Relaxed structures from a DFT study of these cases:
- tetrakis(dimethylamido)hafnium adsorbed on a full inhibitor layer of acetylacetone (enol) (bound by Hacac → C5H7O2* + H*; 2.6 per nm²) on bare C54-TiSi2(001)
- the reaction Hf(NMe2)4 → C8H23HfN4* + H* (by C-H scission; Hf(NMe2)4 = tetrakis(dimethylamido)hafnium) at a full inhibitor layer of acetylacetone (enol) (bound by Hacac → C5H7O2* + H*; 2.6 per nm²) on bare C54-TiSi2(001)
- the reaction [C5H7O2]* + Hf(NMe2)4 → NMe2* + [C5H7O2]Hf(NMe2)3* (Hf(NMe2)4 = tetrakis(dimethylamido)hafnium) at a full inhibitor layer of acetylacetone (enol) (bound by Hacac → C5H7O2* + H*; 2.6 per nm²) on bare C54-TiSi2(001)
- the reaction Hf(NMe2)4 → Hf(NMe2)3* + NMe2* (Hf(NMe2)4 = tetrakis(dimethylamido)hafnium) at a full inhibitor layer of acetylacetone (enol) (bound by Hacac → C5H7O2* + H*; 2.6 per nm²) on bare C54-TiSi2(001)
- tetrakis(dimethylamido)hafnium adsorbed on a full inhibitor layer of acetylacetone (enol) (bound by Hacac → C5H7O2* + H*; 2.6 per nm²), less one molecule per cell, on bare C54-TiSi2(001)

They can include metastable forms and reference structures, such as a clean host or a free molecule. Learned potentials proposed many of the starting structures, and made any amorphous part.

A slab (C20H32O8Si64Ti32), relaxed in r2SCAN+rVV10 with the first 48 atoms held:
156
Lattice="12.5473 0 0 -1.763 12.492 0 0 0 25" pbc="T T F"
Si 4.962 0.254 6
Ti 2.242 0.781 6
Si 12.07 1.307 6
Si 9.447 1.816 6
Ti 6.727 2.342 6
Si 4.008 2.869 6
Si 1.384 3.377 6
Ti 11.212 3.904 6
Si 8.493 4.43 6
Si 5.869 4.939 6
Ti 3.15 5.465 6
Si 0.43 5.992 6
Si 10.354 6.5 6
Ti 7.634 7.027 6
Si 4.915 7.553 6
Si 2.292 8.062 6
Ti -0.428 8.588 6
Si 9.4 9.115 6
Si 6.776 9.623 6
Ti 4.057 10.15 6
Si 1.338 10.676 6
Si -1.286 11.184 6
Ti 8.542 11.711 6
Si 5.822 12.238 6
Ti 0 0 8.127
Si 9.828 0.527 8.127
Si 7.204 1.035 8.127
Ti 4.485 1.562 8.127
Si 1.765 2.088 8.127
Si 11.689 2.596 8.127
Ti 8.97 3.123 8.127
Si 6.25 3.65 8.127
Si 3.627 4.158 8.127
Ti 0.907 4.684 8.127
Si 10.735 5.211 8.127
Si 8.112 5.719 8.127
Ti 5.392 6.246 8.127
Si 2.673 6.773 8.127
Si 0.049 7.281 8.127
Ti 9.877 7.808 8.127
Si 7.158 8.334 8.127
Si 4.534 8.842 8.127
Ti 1.815 9.369 8.127
Si -0.905 9.896 8.127
Si 9.019 10.404 8.127
Ti 6.299 10.931 8.127
Si 3.58 11.457 8.127
Si 0.956 11.965 8.127
Si 3.595 0.464 10.246
Si 5.379 2.669 10.229
Si 0.004 3.603 10.241
Si 1.79 5.793 10.222
Ti 3.61 7.794 10.215
Si 10.769 8.914 10.229
Si 5.392 9.829 10.22
Si 0.897 1.058 10.285
Ti 10.748 1.557 10.336
Si 8.059 2.091 10.308
Ti 2.7 3.133 10.325
Si 9.9 4.164 10.283
Ti 7.19 4.68 10.272
Si 4.449 5.25 10.343
Ti 11.641 6.267 10.303
Si 8.939 6.779 10.296
Si 6.342 7.259 10.285
Si 0.883 8.326 10.271
Si 2.758 10.357 10.328
Ti 0.021 10.939 10.309
Si 9.841 11.467 10.261
Si 7.25 11.937 10.32
Ti 4.518 12.488 10.319
Ti 8.071 9.376 10.4
Si -0.38 4.797 12.235
Si 5.137 11.018 12.226
Si 5.797 1.53 12.264
Si 3.23 1.618 12.275
Si 2.217 4.673 12.254
Si 11.071 7.761 12.265
Si -0.503 12.38 12.344
Si 11.081 0.149 12.442
Si 7.758 3.374 12.375
Si 6.78 5.936 12.423
Si 4.033 6.625 12.443
Si 3.159 8.978 12.414
Si 0.615 9.619 12.41
Si 10.39 2.909 12.48
Ti 9.54 5.503 12.532
Ti 1.262 7.038 12.526
Si 8.531 7.982 12.53
Ti 5.843 8.536 12.473
Ti 10.378 10.205 12.507
Ti 8.504 0.798 12.587
Ti 0.5 2.374 12.572
Ti 4.905 3.908 12.556
Si 7.62 10.717 12.639
Ti 2.329 11.706 12.562
H 6.193 5.033 13.609
H 1.047 10.593 13.629
H 10.125 0.725 13.665
H 11.352 2.469 13.68
O 7.581 8.383 13.968
O 4.056 3.73 14.343
O 0.514 6.84 14.331
O 3.142 12.071 14.341
O 7.604 0.653 14.358
O 1.314 2.734 14.362
O 10.165 5.776 14.377
H 5.241 9.41 14.426
O 10.38 10.166 14.361
C 7.452 9.79 14.457
C 6.046 9.826 15.056
H 5.736 10.849 15.273
C 4.868 0.173 15.472
H 2.858 0.823 15.524
C 7.236 1.061 15.507
C 1.333 3.263 15.523
C 3.731 4.083 15.524
C 0.172 7.067 15.538
C 9.719 10.317 15.489
C 10.283 6.265 15.551
C 8.383 10.14 15.562
H 8.479 2.771 15.651
H 11.85 3.821 15.725
H 5.041 5.728 15.796
H 8.29 6.874 15.881
H 1.564 8.616 15.936
H 6.035 9.237 15.979
C 3.529 0.215 16.142
C 5.97 0.813 16.061
C 2.465 3.869 16.092
C 11.453 6.823 16.094
H 1.338 11.701 16.169
H 9.173 1.317 16.342
C 8.242 1.886 16.253
H 12.209 2.209 16.318
C 0.042 3.233 16.281
H 5.704 4.186 16.31
C 4.793 4.792 16.309
H 8.625 5.222 16.39
C 9.031 6.237 16.376
H 2.125 7.012 16.37
C 1.251 7.67 16.39
H -1.449 11.633 16.43
H 7.929 10.299 16.536
C 10.58 10.695 16.652
H -1.197 9.932 16.803
H 5.793 1.24 17.04
H 3.568 0.636 17.145
H 2.337 4.242 17.1
H 11.356 7.131 17.127
H 7.898 2.19 17.24
H 0.133 3.637 17.288
H 4.491 5.007 17.333
H 9.187 6.589 17.394
H 0.94 7.839 17.419
H 10 10.809 17.566

A slab (C20H32O8Si64Ti32), relaxed in r2SCAN+rVV10 with the first 48 atoms held:
156
Lattice="12.5473 0 0 -1.763 12.492 0 0 0 25" pbc="T T F"
Si 4.962 0.254 6
Ti 2.242 0.781 6
Si 12.07 1.307 6
Si 9.447 1.816 6
Ti 6.727 2.342 6
Si 4.008 2.869 6
Si 1.384 3.377 6
Ti 11.212 3.904 6
Si 8.493 4.43 6
Si 5.869 4.939 6
Ti 3.15 5.465 6
Si 0.43 5.992 6
Si 10.354 6.5 6
Ti 7.634 7.027 6
Si 4.915 7.553 6
Si 2.292 8.062 6
Ti -0.428 8.588 6
Si 9.4 9.115 6
Si 6.776 9.623 6
Ti 4.057 10.15 6
Si 1.338 10.676 6
Si -1.286 11.184 6
Ti 8.542 11.711 6
Si 5.822 12.238 6
Ti 0 0 8.127
Si 9.828 0.527 8.127
Si 7.204 1.035 8.127
Ti 4.485 1.562 8.127
Si 1.765 2.088 8.127
Si 11.689 2.596 8.127
Ti 8.97 3.123 8.127
Si 6.25 3.65 8.127
Si 3.627 4.158 8.127
Ti 0.907 4.684 8.127
Si 10.735 5.211 8.127
Si 8.112 5.719 8.127
Ti 5.392 6.246 8.127
Si 2.673 6.773 8.127
Si 0.049 7.281 8.127
Ti 9.877 7.808 8.127
Si 7.158 8.334 8.127
Si 4.534 8.842 8.127
Ti 1.815 9.369 8.127
Si -0.905 9.896 8.127
Si 9.019 10.404 8.127
Ti 6.299 10.931 8.127
Si 3.58 11.457 8.127
Si 0.956 11.965 8.127
Si 3.613 0.452 10.236
Si 5.367 2.674 10.225
Si 0.025 3.592 10.233
Si 1.794 5.795 10.221
Ti 3.614 7.793 10.21
Si 10.775 8.907 10.226
Si 5.398 9.814 10.213
Si 0.919 1.04 10.268
Si 8.041 2.097 10.276
Ti 2.707 3.129 10.317
Si 9.892 4.146 10.301
Ti 7.187 4.682 10.262
Si 4.449 5.253 10.339
Ti 11.639 6.256 10.316
Si 8.929 6.79 10.285
Si 6.346 7.26 10.288
Si 0.886 8.321 10.271
Si 2.765 10.346 10.326
Ti 0.031 10.93 10.294
Si 9.834 11.49 10.297
Si 7.238 11.94 10.306
Ti 4.518 12.48 10.305
Ti 10.748 1.556 10.426
Ti 8.077 9.386 10.409
Si 5.785 1.532 12.244
Si 2.212 4.676 12.244
Si 5.118 10.99 12.206
Si 3.238 1.594 12.255
Si 7.824 3.374 12.341
Si -0.408 4.728 12.252
Si 11.092 7.75 12.256
Si -0.544 12.348 12.319
Si 6.765 5.907 12.423
Si 4.026 6.615 12.435
Si 3.162 8.97 12.41
Si 0.627 9.631 12.407
Ti 8.354 0.744 12.5
Ti 0.664 2.414 12.514
Ti 4.879 3.901 12.542
Ti 9.512 5.541 12.507
Ti 1.263 7.038 12.526
Si 8.521 7.989 12.52
Ti 5.844 8.524 12.483
Ti 10.396 10.175 12.512
Ti 2.357 11.702 12.549
Si 11.131 0.168 12.631
Si 10.34 2.92 12.622
Si 7.626 10.78 12.681
H 6.167 5.007 13.605
H 1.07 10.608 13.625
O 7.554 8.374 13.953
H 11.188 0.529 14.101
H 10.442 2.671 14.104
O 4.012 3.679 14.317
O 10.176 5.787 14.338
O 0.522 6.82 14.324
O 3.234 12.071 14.302
O 7.79 0.654 14.36
O 1.208 2.675 14.364
H 5.202 9.407 14.406
O 10.335 10.118 14.364
C 7.418 9.777 14.452
C 6.011 9.796 15.05
H 5.701 10.81 15.303
C 4.999 0.119 15.459
C 3.723 3.919 15.535
C 10.312 6.178 15.545
C 9.684 10.26 15.497
H 2.994 0.782 15.574
C 7.422 0.902 15.557
C 1.307 3.12 15.56
C 0.217 6.921 15.56
C 8.345 10.105 15.569
H 11.854 3.7 15.929
H 5.122 5.471 15.921
H 8.845 2.421 15.977
H 8.419 6.978 16.019
H 5.998 9.176 15.953
C 6.134 0.68 16.07
C 2.468 3.672 16.118
C 11.508 6.649 16.119
H 1.654 8.39 16.099
C 3.676 0.156 16.161
H 8.512 5.228 16.179
H 1.48 11.644 16.175
H 12.191 2.02 16.305
H 5.7 3.859 16.31
H 2.191 6.733 16.314
H 9.348 0.808 16.443
C 8.49 1.489 16.431
C 0.053 3.032 16.373
C 4.825 4.514 16.362
C 9.058 6.156 16.366
C 1.334 7.401 16.441
H -1.415 11.496 16.443
H 7.89 10.254 16.544
C 10.554 10.594 16.666
H -1.278 9.784 16.836
H 5.987 1.014 17.089
H 3.742 0.553 17.172
H 2.382 3.953 17.16
H 11.437 6.857 17.179
H 8.15 1.677 17.448
H 0.206 3.31 17.414
H 4.538 4.663 17.402
H 9.248 6.278 17.431
H 1.056 7.447 17.492
H 9.97 10.751 17.572

A slab (C28H56HfN4O8Si64Ti32), relaxed in r2SCAN+rVV10 with the first 48 atoms held:
193
Lattice="12.5473 0 0 -1.763 12.492 0 0 0 30" pbc="T T F"
Si 4.962 0.254 6
Ti 2.242 0.781 6
Si 12.07 1.307 6
Si 9.447 1.816 6
Ti 6.727 2.342 6
Si 4.008 2.869 6
Si 1.384 3.377 6
Ti 11.212 3.904 6
Si 8.493 4.43 6
Si 5.869 4.939 6
Ti 3.15 5.465 6
Si 0.43 5.992 6
Si 10.354 6.5 6
Ti 7.634 7.027 6
Si 4.915 7.553 6
Si 2.292 8.062 6
Ti -0.428 8.588 6
Si 9.4 9.115 6
Si 6.776 9.623 6
Ti 4.057 10.15 6
Si 1.338 10.676 6
Si -1.286 11.184 6
Ti 8.542 11.711 6
Si 5.822 12.238 6
Ti 0 0 8.127
Si 9.828 0.527 8.127
Si 7.204 1.035 8.127
Ti 4.485 1.562 8.127
Si 1.765 2.088 8.127
Si 11.689 2.596 8.127
Ti 8.97 3.123 8.127
Si 6.25 3.65 8.127
Si 3.627 4.158 8.127
Ti 0.907 4.684 8.127
Si 10.735 5.211 8.127
Si 8.112 5.719 8.127
Ti 5.392 6.246 8.127
Si 2.673 6.773 8.127
Si 0.049 7.281 8.127
Ti 9.877 7.808 8.127
Si 7.158 8.334 8.127
Si 4.534 8.842 8.127
Ti 1.815 9.369 8.127
Si -0.905 9.896 8.127
Si 9.019 10.404 8.127
Ti 6.299 10.931 8.127
Si 3.58 11.457 8.127
Si 0.956 11.965 8.127
Si 3.625 0.454 10.242
Si 5.384 2.645 10.234
Si 0.018 3.583 10.235
Si 1.8 5.767 10.227
Ti 3.617 7.781 10.219
Si 10.763 8.946 10.237
Si 0.922 1.021 10.271
Si 8.034 2.112 10.276
Ti 2.705 3.109 10.303
Si 9.885 4.176 10.284
Ti 7.183 4.712 10.263
Si 4.462 5.21 10.317
Ti 11.642 6.26 10.314
Si 8.907 6.833 10.292
Si 6.329 7.304 10.289
Si 0.91 8.299 10.269
Ti 8.042 9.433 10.334
Si 5.336 9.783 10.253
Si 2.835 10.372 10.338
Ti 0.069 10.9 10.292
Si 9.842 11.454 10.33
Si 7.312 11.989 10.276
Ti 4.563 12.444 10.335
Ti 10.737 1.578 10.385
Si 2.194 4.616 12.249
Si 11.189 7.791 12.247
Si 6.115 10.939 12.154
Si 5.858 1.504 12.257
Si 3.292 1.627 12.254
Si 7.796 3.416 12.33
Si -0.4 4.726 12.253
Si -0.383 12.324 12.287
Si 6.7 5.911 12.42
Si 4 6.465 12.371
Si 3.165 9.026 12.362
Si 0.691 9.569 12.411
Si 11.294 0.233 12.514
Ti 8.475 0.869 12.524
Ti 0.597 2.352 12.544
Ti 9.512 5.56 12.477
Ti 1.273 6.99 12.54
Si 8.629 8.066 12.482
Si 10.352 2.986 12.587
Ti 4.896 3.879 12.572
Ti 10.482 10.226 12.618
Ti 2.301 11.681 12.551
Ti 5.792 8.429 12.752
Si 7.979 10.159 13.388
H 11.91 1.209 13.62
H 6.235 4.918 13.6
H 1.082 10.588 13.639
H 10.354 2.641 14.06
O 3.358 12.07 14.223
O 1.351 2.677 14.331
O 10.165 5.766 14.292
O 7.899 0.861 14.354
O 4.147 3.626 14.399
O 0.579 6.72 14.356
O 10.755 10.332 14.511
N 5.347 8.255 14.642
H 6.914 6.899 15.013
H 3.959 9.796 14.989
H 1.12 0.191 15.087
H 5.954 11.05 15.124
H 3.311 8.163 15.155
C 4.197 8.792 15.335
H 5.285 6.293 15.398
C 5.938 7.179 15.408
C 8.024 10.349 15.404
C 10.371 11.245 15.384
C 3.415 12.459 15.438
C 7.431 1.17 15.502
C 10.381 5.856 15.541
C 1.467 2.876 15.585
C 3.924 3.51 15.647
C 0.332 6.451 15.582
H 8.504 2.972 15.757
H 8.373 5.223 15.85
C 9.074 11.351 15.789
H 12.036 2.162 15.947
C 6.641 10.757 15.916
C -1.087 12.107 15.906
C 6.211 0.728 16.013
H 2.312 5.849 16.028
O 8.405 9.091 15.99
H 1.833 11.164 15.99
H 3.225 0.391 16.122
H 5.998 3.846 16.051
C 11.626 6.145 16.128
C 2.688 3.158 16.215
C 8.317 2.054 16.322
H -0.254 3.86 16.315
H -0.307 11.47 16.315
C 2.237 12.13 16.295
C 0.2 2.865 16.383
C 9.207 5.605 16.438
H 6.09 7.486 16.449
H 4.368 8.823 16.422
H -0.356 9.019 16.434
H 6.202 9.908 16.434
H 8.799 12.221 16.374
H 9.292 1.576 16.452
C 1.53 6.461 16.486
C 5.05 3.856 16.586
H 1.926 7.476 16.568
H 6.719 11.582 16.626
H 0.324 0.286 16.685
H 8.906 6.539 16.925
H 6.032 1.006 17.044
H 4.895 4.861 16.992
H 9.462 4.894 17.227
H 11.621 6.072 17.21
H 7.894 2.299 17.296
H 2.653 3.205 17.297
H 0.373 2.639 17.436
H 5.089 3.165 17.429
H 2.478 12.125 17.358
H 1.307 6.081 17.482
C -0.156 9.225 17.488
H 0.625 9.999 17.548
Hf 9.201 9.551 17.779
H 0.272 8.319 17.942
N -1.353 9.628 18.178
H 6.667 8.043 18.349
H 10.1 0.643 18.59
H 7.201 6.381 18.619
H 9.906 12.312 18.645
N 8.703 7.861 18.835
N 8.252 11.03 18.856
C 7.332 7.424 18.958
H 6.279 11.785 18.996
C 8.895 12.306 19.064
H 6.445 10.048 19.282
H 9.492 5.978 19.383
C 6.934 11.012 19.437
H 10.615 7.345 19.521
C -1.054 10.039 19.539
H -0.404 10.927 19.56
C 9.574 7.045 19.651
H 6.974 7.476 19.998
H 10.744 0.06 20.135
H -0.537 9.244 20.099
H 10.577 10.281 20.089
H 6.963 11.197 20.523
H 9.325 7.122 20.721

A slab (C23H48HfN4O6Si64Ti32), relaxed in r2SCAN+rVV10 with the first 48 atoms held:
178
Lattice="12.5473 0 0 -1.763 12.492 0 0 0 27.5" pbc="T T F"
Si 4.962 0.254 6
Ti 2.242 0.781 6
Si 12.07 1.307 6
Si 9.447 1.816 6
Ti 6.727 2.342 6
Si 4.008 2.869 6
Si 1.384 3.377 6
Ti 11.212 3.904 6
Si 8.493 4.43 6
Si 5.869 4.939 6
Ti 3.15 5.465 6
Si 0.43 5.992 6
Si 10.354 6.5 6
Ti 7.634 7.027 6
Si 4.915 7.553 6
Si 2.292 8.062 6
Ti -0.428 8.588 6
Si 9.4 9.115 6
Si 6.776 9.623 6
Ti 4.057 10.15 6
Si 1.338 10.676 6
Si -1.286 11.184 6
Ti 8.542 11.711 6
Si 5.822 12.238 6
Ti 0 0 8.127
Si 9.828 0.527 8.127
Si 7.204 1.035 8.127
Ti 4.485 1.562 8.127
Si 1.765 2.088 8.127
Si 11.689 2.596 8.127
Ti 8.97 3.123 8.127
Si 6.25 3.65 8.127
Si 3.627 4.158 8.127
Ti 0.907 4.684 8.127
Si 10.735 5.211 8.127
Si 8.112 5.719 8.127
Ti 5.392 6.246 8.127
Si 2.673 6.773 8.127
Si 0.049 7.281 8.127
Ti 9.877 7.808 8.127
Si 7.158 8.334 8.127
Si 4.534 8.842 8.127
Ti 1.815 9.369 8.127
Si -0.905 9.896 8.127
Si 9.019 10.404 8.127
Ti 6.299 10.931 8.127
Si 3.58 11.457 8.127
Si 0.956 11.965 8.127
Si 3.6 0.48 10.234
Si 5.373 2.676 10.229
Si 0.022 3.583 10.239
Si 1.796 5.774 10.219
Ti 3.587 7.814 10.22
Si 10.743 8.956 10.24
Si 5.418 9.801 10.229
Ti 6.282 0.01 10.315
Si 0.912 1.024 10.293
Ti 10.751 1.541 10.289
Si 8.052 2.106 10.304
Ti 2.695 3.133 10.312
Si 9.878 4.177 10.274
Ti 7.174 4.701 10.286
Si 4.458 5.263 10.336
Ti 11.652 6.254 10.312
Si 8.929 6.783 10.327
Si 6.324 7.296 10.31
Si 0.868 8.336 10.286
Ti 8.085 9.369 10.295
Si 2.781 10.375 10.293
Ti 0.033 10.933 10.331
Si 9.845 11.451 10.31
Si 7.239 11.932 10.335
Si 11.261 7.832 12.23
Si 5.033 10.971 12.224
Si 5.77 1.536 12.256
Si 3.19 1.611 12.264
Si 10.347 2.958 12.31
Si 2.267 4.675 12.252
Si -0.273 4.773 12.253
Si 7.74 3.382 12.381
Si 4.061 6.626 12.409
Si 3.093 9.058 12.384
Si -0.545 12.319 12.365
Si 11.116 0.25 12.465
Ti 0.556 2.36 12.53
Ti 9.578 5.492 12.536
Si 6.754 5.932 12.471
Ti 1.303 7.03 12.519
Si 8.551 8.069 12.462
Si 0.57 9.655 12.523
Si 7.613 10.626 12.474
Ti 2.422 11.754 12.48
Ti 8.468 0.821 12.566
Ti 4.865 3.913 12.551
Ti 5.871 8.588 12.644
Ti 10.199 10.141 12.667
H 10.157 0.741 13.693
H 6.199 5.025 13.662
H 0.462 10.097 13.966
O 7.412 0.592 14.298
O 4.013 3.673 14.332
O 10.492 5.694 14.305
O 2.845 11.908 14.346
O 1.1 2.521 14.406
O 0.813 6.877 14.385
N 5.889 8.726 14.796
N 10.191 9.944 14.817
H 5.444 10.804 14.947
H 4.04 9.731 15.043
H 10.907 3.033 15.137
H 5.834 6.622 15.101
H 10.784 7.907 15.061
H 9.949 12.028 15.111
Hf 8.114 9.04 15.218
H -0.444 9.08 15.155
C 11.057 5.119 15.306
H 7.728 5.777 15.333
H 4.295 7.449 15.308
C 5.093 9.847 15.329
H -0.949 11.442 15.325
C 6.95 1.031 15.405
H 7.637 3.006 15.431
C 11.055 8.903 15.414
H 9.396 3.838 15.482
C 5.375 7.531 15.479
C 10.541 11.199 15.493
H 7.82 12.069 15.48
C 1.458 2.495 15.63
C 3.788 3.577 15.582
C 0.671 6.434 15.575
C 2.958 12.311 15.555
C 10.448 3.834 15.734
C 5.771 0.597 16.037
H 8.804 1.845 16.037
H 5.813 4.084 16.009
C -0.349 5.574 15.983
H 0.899 12.345 16.036
H 12.169 1.482 16.089
C 7.747 2.11 16.054
C 2.649 3.004 16.166
H 2.688 6.321 16.202
C 7.994 6.062 16.354
N 8.425 7.441 16.441
H 5.148 9.871 16.425
C 4.841 4.143 16.494
C 1.762 6.802 16.532
H 1.936 7.88 16.493
H 10.985 8.925 16.507
H 1.707 10.846 16.459
C 7.634 11.792 16.521
C 1.822 11.934 16.454
C 0.501 1.855 16.607
H 5.549 7.59 16.566
H 10.373 11.119 16.577
H 4.637 5.202 16.682
H 8.796 5.398 16.685
N 7.725 10.366 16.724
H 10.6 3.607 16.79
H 6.626 12.14 16.778
H -0.185 5.108 16.948
H 5.64 0.961 17.049
H 7.129 5.87 17.007
H 0.984 1.025 17.128
H 7.428 2.34 17.07
H 2.698 2.937 17.247
H 8.346 12.348 17.155
H 0.19 2.574 17.37
H 4.87 3.632 17.457
H 1.955 12.296 17.473
H 1.544 6.497 17.554
H 10.118 7.021 17.634
C 9.185 7.601 17.673
H 9.441 8.644 17.861
C 7.255 10.042 18.057
H 7.141 8.968 18.19
H 6.277 10.509 18.246
H 8.605 7.243 18.537
H 7.941 10.419 18.832

A slab (C23H48HfN4O6Si64Ti32), relaxed in r2SCAN+rVV10 with the first 48 atoms held:
178
Lattice="12.5473 0 0 -1.763 12.492 0 0 0 27.5" pbc="T T F"
Si 4.962 0.254 6
Ti 2.242 0.781 6
Si 12.07 1.307 6
Si 9.447 1.816 6
Ti 6.727 2.342 6
Si 4.008 2.869 6
Si 1.384 3.377 6
Ti 11.212 3.904 6
Si 8.493 4.43 6
Si 5.869 4.939 6
Ti 3.15 5.465 6
Si 0.43 5.992 6
Si 10.354 6.5 6
Ti 7.634 7.027 6
Si 4.915 7.553 6
Si 2.292 8.062 6
Ti -0.428 8.588 6
Si 9.4 9.115 6
Si 6.776 9.623 6
Ti 4.057 10.15 6
Si 1.338 10.676 6
Si -1.286 11.184 6
Ti 8.542 11.711 6
Si 5.822 12.238 6
Ti 0 0 8.127
Si 9.828 0.527 8.127
Si 7.204 1.035 8.127
Ti 4.485 1.562 8.127
Si 1.765 2.088 8.127
Si 11.689 2.596 8.127
Ti 8.97 3.123 8.127
Si 6.25 3.65 8.127
Si 3.627 4.158 8.127
Ti 0.907 4.684 8.127
Si 10.735 5.211 8.127
Si 8.112 5.719 8.127
Ti 5.392 6.246 8.127
Si 2.673 6.773 8.127
Si 0.049 7.281 8.127
Ti 9.877 7.808 8.127
Si 7.158 8.334 8.127
Si 4.534 8.842 8.127
Ti 1.815 9.369 8.127
Si -0.905 9.896 8.127
Si 9.019 10.404 8.127
Ti 6.299 10.931 8.127
Si 3.58 11.457 8.127
Si 0.956 11.965 8.127
Si 3.596 0.47 10.239
Si 5.375 2.667 10.233
Si 0.023 3.585 10.24
Si 1.799 5.777 10.221
Ti 3.599 7.806 10.211
Si 10.753 8.955 10.244
Si 5.413 9.806 10.231
Ti 6.278 0.002 10.318
Si 0.906 1.027 10.292
Ti 10.749 1.543 10.287
Si 8.051 2.101 10.307
Ti 2.697 3.129 10.319
Si 9.882 4.175 10.278
Ti 7.175 4.699 10.288
Si 4.46 5.258 10.338
Ti 11.656 6.256 10.314
Si 8.93 6.784 10.329
Si 6.33 7.295 10.312
Si 0.875 8.332 10.271
Ti 8.084 9.372 10.306
Si 2.776 10.366 10.309
Ti 0.03 10.937 10.293
Si 9.841 11.455 10.309
Si 7.239 11.94 10.336
Si 11.196 7.803 12.239
Si 5.019 10.972 12.231
Si 5.757 1.516 12.263
Si 3.191 1.602 12.273
Si 10.352 2.953 12.316
Si 2.271 4.684 12.258
Si -0.267 4.773 12.254
Si 7.745 3.382 12.382
Si 4.072 6.628 12.414
Si 3.125 9.011 12.385
Si 0.541 9.66 12.427
Si -0.536 12.301 12.357
Si 11.125 0.265 12.467
Ti 0.558 2.363 12.534
Ti 4.87 3.901 12.55
Ti 9.591 5.494 12.545
Si 6.767 5.923 12.478
Ti 1.31 7.058 12.515
Si 8.562 8.072 12.478
Si 7.627 10.649 12.486
Ti 2.314 11.694 12.522
Ti 8.468 0.823 12.58
Ti 5.885 8.596 12.647
Ti 10.226 10.147 12.654
H 10.162 0.76 13.691
H 6.205 5.025 13.667
H 0.903 10.502 13.701
O 7.451 0.627 14.328
O 4.03 3.674 14.335
O 10.515 5.697 14.315
O 2.967 11.942 14.334
O 1.119 2.513 14.408
O 0.812 6.892 14.378
N 5.925 8.736 14.801
N 10.25 9.992 14.806
H 10.977 8 15.025
H 5.457 10.808 14.957
H 10.909 3.034 15.136
H 5.903 6.631 15.109
H -0.316 9.25 15.052
H 4.065 9.72 15.064
H 9.911 12.064 15.098
Hf 8.156 9.105 15.207
C 11.084 5.119 15.312
H 4.354 7.435 15.328
C 5.12 9.847 15.341
H -0.956 11.564 15.272
C 6.986 1.063 15.436
H 7.675 3.034 15.446
H 7.812 5.81 15.356
C 11.207 9.011 15.36
H 9.415 3.856 15.511
C 5.434 7.534 15.49
C 10.553 11.267 15.468
H 7.818 12.14 15.519
C 3.013 12.335 15.547
C 1.474 2.503 15.634
C 3.804 3.589 15.585
C 0.694 6.438 15.566
C 10.471 3.838 15.745
H 5.823 4.139 15.996
C -0.319 5.573 15.983
H 0.941 12.409 15.956
C 5.81 0.621 16.065
H 12.185 1.495 16.105
H 8.83 1.884 16.092
C 7.773 2.148 16.085
C 2.663 3.021 16.169
H 2.71 6.279 16.177
C 8.088 6.124 16.365
N 8.526 7.504 16.403
H 2.007 7.866 16.444
H 5.183 9.87 16.437
H 1.696 10.88 16.369
C 1.838 11.965 16.396
C 4.857 4.156 16.497
C 1.802 6.795 16.506
H 11.187 9.031 16.457
C 0.52 1.869 16.617
H 5.616 7.598 16.574
H 10.415 11.184 16.557
C 7.65 11.84 16.557
H 4.629 5.201 16.728
H 8.891 5.468 16.711
N 7.757 10.412 16.726
H 10.637 3.607 16.797
H 6.643 12.174 16.834
H -0.144 5.103 16.945
H 7.229 5.956 17.032
H 1.004 1.039 17.138
H 5.66 0.985 17.074
H 7.434 2.392 17.091
H 8.367 12.389 17.191
H 2.708 2.963 17.251
H 0.214 2.591 17.379
H 4.916 3.612 17.44
H 1.941 12.299 17.427
H 1.586 6.516 17.536
H 10.256 7.127 17.558
C 9.321 7.702 17.609
H 9.575 8.752 17.758
C 7.309 10.055 18.059
H 7.218 8.976 18.174
H 6.324 10.498 18.267
H 8.769 7.366 18.499
H 7.997 10.43 18.833
